Relaxed surfaces of HfZrCu2Ga2 (Pmc21)

Miller indices refer to the conventional cell with roughly a = 4.1 Å, b = 7.2 Å, c = 6.7 Å. A slab's termination, or an adsorbate's site, needn't be the most stable one. Unless it was free, the lattice is the bulk crystal's, which may come from another functional.

A (112) slab (20 Cu, 20 Ga, 10 Hf and 10 Zr atoms), relaxed in r2SCAN with the first 16 atoms held:
60
Lattice="8.3347 0 0 -4.1126 9.6632 0 0 0 25.9542" pbc="T T F"
Ga 5.171 3.519 11.123
Cu -0.984 8.292 11.248
Cu 1.064 5.711 12.304
Ga 7.319 0.788 12.434
Ga 3.164 0.505 12.758
Cu 5.206 5.22 12.829
Hf 2.922 3.394 12.904
Zr -3.302 8.241 12.887
Cu 5.214 1.771 13.106
Zr -0.81 3.594 13.054
Hf 1.301 8.411 13.071
Ga -1.041 6.483 13.211
Ga 3.114 6.191 13.526
Cu 1.072 1.301 13.65
Cu -0.992 8.383 14.706
Ga 5.263 3.46 14.836
Ga -1.024 4.804 7.791
Ga 3.133 4.668 7.966
Zr 0.899 2.857 8.112
Cu 1.096 9.533 8.077
Hf 3.055 7.632 8.244
Zr -0.919 7.752 8.24
Cu -3.103 9.406 8.159
Ga 3.098 1.009 8.335
Hf 5.325 2.955 8.321
Cu 5.199 5.841 8.416
Ga 7.286 0.873 8.627
Cu 1.071 5.638 8.724
Cu 3.123 2.915 9.963
Ga -3.069 7.71 10.055
Ga 1.083 7.508 10.297
Cu -1.064 2.566 10.396
Zr -1.203 5.606 10.535
Hf 4.988 0.757 10.55
Zr 1.225 0.923 10.648
Hf 3.31 5.755 10.699
Cu 3.155 8.76 10.694
Ga 1.028 3.803 10.789
Ga 1.095 3.185 15.146
Zr 7.131 1.228 15.273
Hf 0.881 6.069 15.296
Cu 3.152 7.872 15.266
Hf 3.326 1.394 15.417
Zr 5.46 6.223 15.414
Cu 3.158 4.43 15.539
Ga -3.094 9.139 15.65
Ga 1.078 8.936 15.901
Cu -0.993 4.083 15.996
Cu 1.061 1.356 17.207
Ga 3.164 6.105 17.335
Cu 5.212 1.128 17.55
Ga -0.977 5.962 17.648
Hf -1.089 8.895 17.63
Zr 5.114 4.014 17.709
Hf 1.207 4.13 17.755
Cu 1.08 7.209 17.767
Zr 3.296 9.003 17.779
Cu 5.262 7.125 17.899
Ga 7.325 2.315 17.983
Ga 3.11 2.163 18.179

A (011) slab (12 Cu, 12 Ga, 6 Hf and 6 Zr atoms), relaxed in r2SCAN with the first 12 atoms held:
36
Lattice="4.1399 0 0 0 9.6987 0 0 0 27.5856" pbc="T T F"
Ga 2.07 3.058 12.318
Zr 2.07 0.181 12.415
Hf 0 5.045 12.431
Cu 0 7.936 12.47
Cu 0 2.232 13.233
Ga 2.07 6.934 13.188
Cu 2.07 4.781 14.323
Ga 0 0.064 14.416
Cu 2.07 8.732 15.125
Zr 2.07 1.958 15.158
Hf 0 6.823 15.175
Ga 0 3.961 15.267
Ga 2.07 8.556 7.576
Zr 2.07 5.589 7.733
Hf 0 0.742 7.799
Cu 0 3.743 7.858
Ga 2.07 2.64 8.221
Cu 0 7.604 8.306
Cu 2.07 0.589 9.596
Ga 0 5.522 9.645
Cu 2.07 4.413 10.272
Zr 2.07 7.349 10.343
Hf 0 2.526 10.373
Ga 0 9.357 10.463
Ga 2.07 7.342 17.139
Zr 2.07 4.477 17.233
Hf 0 9.343 17.222
Cu 0 2.564 17.313
Ga 2.07 1.471 17.921
Cu 0 6.43 17.999
Cu 2.07 9.122 19.256
Ga 0 4.348 19.377
Hf 0 1.385 19.783
Cu 2.07 3.196 19.762
Zr 2.07 6.265 19.88
Ga 0 8.17 19.994

A (121) slab (20 Cu, 20 Ga, 10 Hf and 10 Zr atoms, net moment 2.3 μB), relaxed in r2SCAN with the first 24 atoms held:
60
Lattice="7.673 0 0 -3.2056 10.0462 0 0 0 26.4905" pbc="T T F"
Cu 2.168 2.478 11.006
Ga 0.698 7.468 11.092
Hf 4.964 3.628 11.189
Zr 3.343 8.66 11.18
Cu -0.552 5.424 11.425
Ga 1.184 0.316 11.461
Ga 5.382 1.085 12.524
Cu 3.89 6.001 12.52
Hf 0.011 2.78 12.792
Zr -1.611 7.812 12.783
Ga 2.662 3.959 12.873
Cu 1.17 8.99 12.98
Cu 7.607 0.059 13.516
Ga -1.536 5.049 13.602
Hf 2.731 1.21 13.699
Zr 1.109 6.241 13.69
Cu 4.887 3.006 13.935
Ga 3.417 7.944 13.971
Cu 1.656 3.583 15.03
Ga -0.057 8.712 15.034
Hf 5.45 0.361 15.302
Zr 3.829 5.393 15.293
Ga 0.429 1.54 15.383
Cu -1.063 6.571 15.49
Ga 2.27 5.908 7.596
Cu 3.88 0.664 7.716
Ga -0.665 8.68 7.734
Zr 6.005 2.694 8.002
Cu 1.15 3.821 8.045
Hf 4.45 7.643 8.014
Cu 4.492 4.965 8.434
Ga 2.976 9.965 8.473
Zr 1.087 1.008 8.678
Hf -0.497 5.995 8.697
Cu 1.58 7.955 8.809
Ga 3.366 2.823 8.883
Ga -0.038 3.479 10.082
Cu -1.48 8.394 10.056
Zr 3.833 0.23 10.279
Hf 2.233 5.208 10.363
Ga 4.903 6.367 10.406
Cu 6.619 1.339 10.491
Cu 2.164 7.707 16.003
Ga 3.893 2.635 16.088
Zr -1.119 3.795 16.128
Hf -2.719 8.802 16.199
Cu 2.613 0.616 16.407
Ga 1.128 5.542 16.391
Cu 7.175 1.086 17.644
Ga 5.456 6.193 17.634
Zr 1.611 3.045 17.821
Hf 0.015 8.029 17.769
Ga 2.599 9.107 18.014
Cu 4.283 4.095 18.052
Hf 2.776 6.338 18.407
Zr 4.367 1.4 18.544
Cu 0.037 5.318 18.503
Ga 1.771 0.317 18.699
Cu 4.905 8.331 18.743
Ga 6.528 3.223 18.907

A (130) slab (20 Cu, 20 Ga, 10 Hf and 10 Zr atoms, net moment 1.5 μB), relaxed in r2SCAN:
60
Lattice="6.4603 0 0 0 14.3728 0 0 0 23.768" pbc="T T F"
Ga 1.771 0.445 7.522
Ga 4.632 3.067 7.634
Zr 0.025 5.239 7.623
Ga 1.461 7.683 7.589
Ga 5.056 10.293 7.645
Cu 2.069 2.863 7.732
Hf 3.205 12.417 7.683
Cu 4.28 0.627 7.766
Cu 5.445 7.902 7.835
Cu 1.159 10.093 7.778
Zr 3.25 5.495 8.046
Hf 6.45 12.691 8.112
Zr 6.43 1.622 9.451
Hf 3.273 8.804 9.487
Ga 1.39 4.146 9.772
Cu 5.272 4.187 9.845
Cu 1.224 6.573 9.826
Ga 1.855 11.311 9.797
Cu 4.421 11.344 9.849
Cu 1.993 13.749 9.802
Ga 5.1 6.607 9.863
Ga 4.564 13.792 9.865
Zr 3.219 1.953 10.023
Hf 0.01 9.131 10.073
Hf 3.259 5.227 11.58
Zr 6.422 12.418 11.565
Ga 1.343 0.603 11.809
Ga 1.883 7.77 11.827
Cu 5.207 0.639 11.88
Cu 1.236 3 11.884
Ga 5.113 3.026 11.941
Cu 4.466 7.796 11.884
Cu 1.977 10.157 11.888
Ga 4.573 10.193 11.959
Hf 0.029 5.568 12.188
Zr 3.192 12.751 12.203
Hf 3.24 1.665 13.695
Zr 6.45 8.842 13.745
Ga 1.87 4.189 13.905
Cu 4.454 4.222 13.942
Cu 2.042 6.608 13.923
Ga 1.334 11.376 13.903
Cu 1.191 13.824 13.919
Ga 4.621 6.65 13.996
Cu 5.223 11.419 13.966
Ga 5.085 13.857 13.971
Hf 0.043 1.992 14.281
Zr 3.2 9.174 14.317
Zr 0.02 5.3 15.722
Hf 3.22 12.477 15.656
Cu 2.215 2.893 15.933
Cu 4.389 0.702 15.99
Cu 5.299 7.932 16.036
Cu 1.049 10.169 16.002
Ga 1.825 0.503 16.123
Zr 3.256 5.556 16.145
Ga 1.402 7.728 16.134
Hf 6.435 12.751 16.085
Ga 4.691 3.113 16.179
Ga 5.001 10.35 16.246

A (100) slab (12 Cu, 12 Ga, 6 Hf and 6 Zr atoms, net moment 4.3 μB), relaxed in r2SCAN with the first 12 atoms held:
36
Lattice="6.4603 0 0 0 7.2339 0 0 0 25.3497" pbc="T T F"
Zr 3.221 0.251 11.64
Cu 1.248 2.41 11.64
Ga 5.066 2.461 11.64
Ga 1.835 4.773 11.64
Cu 4.478 4.823 11.64
Zr 6.451 6.983 11.64
Ga 1.406 1.17 13.71
Cu 5.197 1.236 13.71
Hf 3.243 3.366 13.71
Hf 0.013 3.868 13.71
Cu 1.967 5.998 13.71
Ga 4.636 6.064 13.71
Ga 5.18 2.356 7.369
Ga 1.95 4.878 7.369
Cu 1.263 2.495 7.528
Cu 4.493 4.739 7.528
Zr 3.206 0.236 7.62
Zr 6.436 6.998 7.62
Hf 3.257 3.332 9.539
Hf 0.027 3.901 9.539
Ga 1.371 1.181 9.581
Cu 5.205 1.238 9.588
Cu 1.974 5.996 9.588
Ga 4.601 6.053 9.581
Zr 3.205 0.256 15.835
Cu 1.262 2.412 15.754
Ga 5.087 2.433 15.771
Ga 1.857 4.801 15.771
Cu 4.492 4.822 15.754
Zr 6.435 6.978 15.835
Hf 3.258 3.393 17.705
Hf 0.028 3.841 17.705
Cu 5.18 1.191 17.882
Cu 1.95 6.043 17.882
Ga 1.306 1.28 17.993
Ga 4.537 5.954 17.993

A (111) slab (16 Cu, 16 Ga, 8 Hf and 8 Zr atoms, net moment 0.1 μB), relaxed in r2SCAN with the first 18 atoms held:
48
Lattice="7.673 0 0 2.2337 8.0298 0 0 0 27.245" pbc="T T F"
Ga 1.184 0.725 11.411
Ga 2.662 4.627 11.614
Zr 8.782 7.05 11.677
Hf 7.684 3.481 11.906
Ga 6.137 5.89 11.966
Ga 5.382 1.787 12.181
Cu 4.887 4.053 12.921
Hf 2.731 2.273 13.258
Cu 6.61 7.926 13.283
Cu 7.607 1.123 13.443
Zr 3.829 6.745 13.465
Cu 1.656 4.943 13.78
Ga 8.857 7.241 14.552
Ga 8.102 3.113 14.754
Zr 6.548 5.537 14.817
Hf 5.45 1.968 15.046
Ga 3.903 4.377 15.106
Ga 3.148 0.274 15.321
Cu 3.784 0.211 7.755
Ga 3.044 2.526 8.152
Ga 4.937 6.095 8.427
Zr 1.038 0.406 8.617
Ga 8.338 7.434 8.753
Hf 2.264 5.122 8.881
Ga 7.867 3.216 9.01
Cu 7.149 5.484 9.707
Cu 6.592 1.452 10.094
Hf 4.966 3.744 10.085
Zr 3.824 0.193 10.34
Cu 2.349 2.578 10.473
Cu 3.948 6.435 10.678
Cu 2.65 2.544 16.043
Cu 4.342 6.434 16.422
Hf 0.456 0.751 16.451
Cu 7.627 7.708 16.6
Zr 1.602 5.245 16.655
Cu 7.089 3.351 16.922
Ga 6.607 5.724 17.568
Zr 4.308 4.105 17.929
Hf 3.201 0.453 18.117
Ga 5.737 1.678 18.172
Ga 1.738 2.819 18.278
Ga 3.232 6.795 18.612
Cu 0.302 1.073 19.109
Hf 8.203 7.146 19.302
Cu 1.943 4.929 19.445
Zr 7.18 3.87 19.557
Cu 5.47 6.203 19.632

A (131) slab (24 Cu, 24 Ga, 12 Hf and 12 Zr atoms, net moment 3.9 μB), relaxed in r2SCAN with the first 28 atoms held:
72
Lattice="7.673 0 0 -0.972 12.7151 0 0 0 26.7549" pbc="T T F"
Cu 3.915 10.79 11.246
Ga 6.137 0.144 11.323
Cu 1.17 4.13 11.49
Ga 2.176 6.319 11.466
Zr 1.109 1.295 11.644
Hf 4.478 7.928 12.064
Cu 4.401 5.117 12.236
Ga 3.417 2.908 12.256
Ga -0.543 9.067 12.376
Cu 0.684 11.139 12.433
Hf -0.475 6.209 12.643
Zr 3.829 0.147 13.048
Cu 1.682 7.923 13.229
Ga 2.931 9.993 13.306
Ga -0.057 3.452 13.449
Cu 6.61 1.263 13.473
Zr 5.576 11.143 13.627
Hf 2.245 5.061 14.047
Ga 1.184 0.042 14.239
Cu 2.168 2.251 14.219
Ga 4.896 6.201 14.359
Cu 6.124 8.273 14.416
Hf 4.964 3.343 14.626
Zr 0.623 9.995 15.031
Cu 7.121 5.057 15.212
Ga 0.698 7.126 15.289
Ga 5.382 0.586 15.432
Cu 3.404 11.112 15.456
Ga -0.734 12.145 7.63
Cu 5.931 9.935 7.781
Zr 5.615 7.066 7.921
Ga 0.274 8.588 8.201
Hf 2.35 1.036 8.344
Ga 4.924 2.066 8.296
Cu 1.261 10.843 8.319
Cu 6.141 4.155 8.536
Hf 4.061 11.986 8.784
Cu 7.125 1.059 9.234
Ga 0.733 3.117 9.236
Zr 0.589 5.932 9.154
Ga 4.323 9.168 9.391
Cu 3.443 6.911 9.53
Zr 3.339 4.11 9.636
Hf 6.685 10.782 10.174
Ga 5.641 5.775 10.323
Cu 6.639 8.001 10.273
Ga 1.726 11.914 10.424
Cu 3.965 1.285 10.499
Hf 1.744 9.021 10.614
Zr 6.076 3.027 11.078
Zr 3.33 8.248 15.586
Hf -0.013 2.202 16.069
Ga 5.583 9.912 16.14
Cu 6.617 12.12 16.185
Ga 2.664 3.318 16.344
Cu 3.885 5.446 16.37
Hf 2.707 0.406 16.544
Zr 6.055 7.176 17.055
Cu 4.944 2.239 17.191
Ga 6.196 4.329 17.357
Zr 1.192 5.453 17.539
Cu 1.032 8.196 17.49
Ga 2.243 10.284 17.491
Hf 4.458 12.095 17.932
Cu 4.488 9.299 18.179
Cu 1.451 2.628 18.332
Ga 3.341 7.135 18.305
Hf -0.484 10.295 18.307
Ga 0.391 0.386 18.443
Zr 3.807 4.375 18.785
Cu 1.669 12.109 18.946
Ga 3.571 1.625 19.116

A (211) slab (24 Cu, 24 Ga, 12 Hf and 12 Zr atoms, net moment 4.1 μB), relaxed in r2SCAN with the first 24 atoms held:
72
Lattice="9.6987 0 0 -1.0923 10.4886 0 0 0 25.6733" pbc="T T F"
Hf 4.654 0.144 11.348
Zr 4.122 5.404 11.342
Ga 1.245 5.493 11.304
Cu 1.763 0.109 11.363
Ga 7.068 4.694 11.647
Cu 6.374 9.897 11.665
Cu 9.221 3.65 12.095
Ga 8.543 8.809 12.132
Zr 2.345 2.884 12.425
Cu 5.27 2.914 12.412
Hf 1.784 8.112 12.431
Ga 4.646 8.028 12.468
Zr 9.518 0.977 13.244
Ga 6.641 1.065 13.206
Cu 6.066 6.171 13.265
Hf 8.957 6.206 13.25
Ga 2.764 0.267 13.549
Cu 2.071 5.469 13.567
Ga 4.239 4.382 14.034
Cu 3.825 9.712 13.997
Hf 7.179 3.685 14.333
Zr 6.648 8.945 14.326
Cu -0.126 8.975 14.314
Ga 0.343 3.6 14.369
Ga 1.195 3.674 7.505
Cu 0.739 8.771 7.605
Zr 4.021 3.79 7.719
Hf 3.53 9.093 7.847
Ga 6.855 2.896 7.878
Cu 6.362 8.137 8.001
Ga 8.656 7.158 8.208
Cu 9.13 2.089 8.324
Cu 5.118 1.218 8.515
Ga 4.532 6.449 8.474
Zr 2.361 1.264 8.648
Hf 1.707 6.443 8.654
Ga 5.605 10.029 9.349
Hf 8.929 4.54 9.431
Cu 6.044 4.632 9.429
Zr 8.463 9.789 9.428
Cu 2.06 3.816 9.812
Ga 1.604 9.103 9.799
Ga 4.266 2.728 10.249
Cu 3.757 8.017 10.236
Cu -0.158 7.3 10.532
Zr 6.622 7.33 10.486
Ga 0.367 1.948 10.559
Hf 7.204 2.064 10.614
Zr 4.111 7.017 15.078
Ga 1.239 7.13 15.12
Cu 1.792 1.789 15.15
Hf 4.675 1.772 15.168
Ga 7.054 6.362 15.401
Cu 7.487 1.092 15.461
Cu -0.477 5.283 15.844
Ga 8.586 10.484 15.881
Cu 5.289 4.441 16.243
Hf 1.77 9.778 16.206
Zr 2.361 4.548 16.296
Ga 4.615 9.536 16.326
Hf -0.755 7.851 16.978
Zr -0.108 2.618 17.064
Ga 6.744 2.646 17.229
Cu 6.215 7.822 17.178
Cu 2.143 7.099 17.375
Ga 2.639 1.889 17.48
Cu 4.905 0.93 17.626
Ga 4.439 6.184 17.801
Hf 7.279 5.327 17.89
Zr 6.673 10.428 17.882
Cu 1.018 0.087 18.026
Ga 0.366 5.497 18.159

A (110) slab (12 Cu, 12 Ga, 6 Hf and 6 Zr atoms, net moment 1.9 μB), relaxed in r2SCAN:
36
Lattice="6.4603 0 0 0 8.3347 0 0 0 24.6308" pbc="T T F"
Ga 1.344 3.145 7.503
Ga 1.889 7.243 7.477
Cu 5.282 3.286 7.564
Cu 4.447 7.146 7.559
Zr 6.456 0.796 8.552
Hf 3.225 4.946 8.64
Zr 3.181 1.231 8.707
Hf 0.055 5.429 8.781
Ga 5.107 3.166 9.948
Cu 1.979 7.272 9.947
Ga 4.58 7.347 9.948
Cu 1.239 3.128 9.974
Ga 1.38 1.01 11.081
Cu 5.214 1.077 11.098
Ga 1.848 5.177 11.122
Cu 4.469 5.22 11.115
Hf 3.245 2.899 12.122
Zr 6.436 7.069 12.135
Hf 0.015 3.38 12.509
Zr 3.205 7.544 12.495
Cu 1.239 1.058 13.516
Ga 5.078 1.102 13.509
Cu 1.984 5.202 13.533
Ga 4.611 5.268 13.55
Ga 1.877 3.113 14.683
Cu 4.469 3.151 14.657
Ga 1.35 7.267 14.683
Cu 5.209 7.341 14.684
Hf 3.285 0.85 15.85
Zr 6.411 5.047 15.924
Hf 6.455 1.333 15.991
Zr 3.226 5.483 16.078
Cu 2.052 2.993 17.067
Ga 4.574 3.133 17.128
Cu 1.216 7.468 17.072
Ga 5.119 7.37 17.154

A (031) slab (20 Cu, 20 Ga, 10 Hf and 10 Zr atoms, net moment 2.3 μB), relaxed in r2SCAN with the first 24 atoms held:
60
Lattice="4.1399 0 0 0 20.6869 0 0 0 26.3657" pbc="T T F"
Cu 0 8.327 11.023
Ga 2.07 18.52 11.052
Zr 2.07 6.131 11.255
Hf 0 16.496 11.263
Cu 2.07 0.327 11.929
Ga 0 10.805 12.018
Ga 2.07 14.685 12.088
Cu 0 4.437 12.209
Zr 2.07 8.982 12.854
Hf 0 19.347 12.862
Ga 0 6.96 13.081
Cu 2.07 17.143 13.06
Ga 2.07 3.885 13.311
Cu 0 14.38 13.282
Hf 0 1.861 13.522
Zr 2.07 12.184 13.514
Cu 2.07 6.379 14.188
Ga 2.07 0.051 14.348
Ga 0 16.857 14.277
Cu 0 10.489 14.468
Hf 0 4.712 15.121
Zr 2.07 15.035 15.113
Cu 2.07 2.509 15.319
Ga 0 13.013 15.34
Ga 0 19.575 7.556
Cu 0 13.426 8.082
Zr 2.07 17.669 8.34
Ga 0 15.834 8.56
Hf 0 7.148 8.687
Ga 2.07 12.394 8.682
Cu 0 2.168 8.79
Cu 2.07 5.392 8.751
Zr 2.07 0.091 8.975
Hf 0 10.566 9.1
Cu 2.07 14.921 9.538
Ga 0 4.556 9.691
Ga 2.07 8.748 9.66
Cu 0 19.059 9.987
Zr 2.07 2.894 10.616
Hf 0 13.298 10.674
Ga 0 0.835 10.839
Cu 2.07 11.15 10.823
Ga 2.07 9.967 15.54
Cu 0 20.411 15.532
Zr 2.07 18.244 15.719
Hf 0 7.936 15.774
Cu 2.07 12.419 16.406
Ga 0 2.166 16.656
Ga 2.07 6.268 16.669
Cu 0 16.581 16.924
Zr 2.07 0.323 17.32
Hf 0 10.741 17.382
Cu 0 5.485 17.604
Cu 2.07 8.679 17.585
Ga 0 19.123 17.688
Zr 2.07 3.699 17.801
Ga 2.07 15.597 17.877
Hf 0 13.772 18.001
Cu 2.07 18.014 18.287
Ga 2.07 11.887 18.839

A (001) slab (8 Cu, 8 Ga, 4 Hf and 4 Zr atoms, net moment 3.4 μB), relaxed in r2SCAN with the first 10 atoms held:
24
Lattice="4.1399 0 0 0 7.2339 0 0 0 26.6669" pbc="T T F"
Hf 0 3.868 10.753
Cu 2.07 2.41 11.988
Ga 0 1.17 12.145
Ga 2.07 4.773 12.575
Cu 0 5.998 12.707
Zr 2.07 0.251 13.96
Hf 0 3.366 13.983
Cu 2.07 4.823 15.218
Ga 0 6.064 15.375
Ga 2.07 2.461 15.805
Zr 2.07 0.383 7.597
Hf 0 3.221 7.713
Cu 2.07 4.792 8.698
Ga 0 6.011 8.659
Ga 2.07 2.451 9.43
Cu 0 1.162 9.498
Zr 2.07 6.947 10.688
Cu 0 1.232 15.791
Hf 0 3.829 17.236
Zr 2.07 7.043 17.25
Cu 2.07 2.416 18.367
Ga 0 1.266 18.62
Cu 0 6.055 18.723
Ga 2.07 4.755 18.901

A (010) slab (8 Cu, 8 Ga, 4 Hf and 4 Zr atoms, net moment 1.2 μB), relaxed in r2SCAN with the first 8 atoms held:
24
Lattice="4.1399 0 0 0 6.4603 0 0 0 28.2929" pbc="T T F"
Zr 2.07 6.451 12.073
Zr 2.07 3.221 12.574
Ga 0 1.406 13.493
Cu 0 5.197 13.559
Cu 2.07 1.248 14.734
Ga 2.07 5.066 14.784
Hf 0 3.243 15.69
Hf 0 0.013 16.191
Ga 2.07 5.011 7.502
Cu 2.07 1.162 7.55
Hf 0 3.257 8.463
Hf 0 6.412 8.897
Ga 2.07 1.863 9.868
Cu 2.07 4.488 9.943
Cu 0 1.949 11.09
Ga 0 4.633 11.166
Ga 2.07 1.83 17.092
Cu 2.07 4.486 17.151
Cu 0 1.995 18.287
Ga 0 4.606 18.382
Zr 2.07 0.042 19.35
Zr 2.07 3.222 19.844
Ga 0 1.454 20.74
Cu 0 5.316 20.737
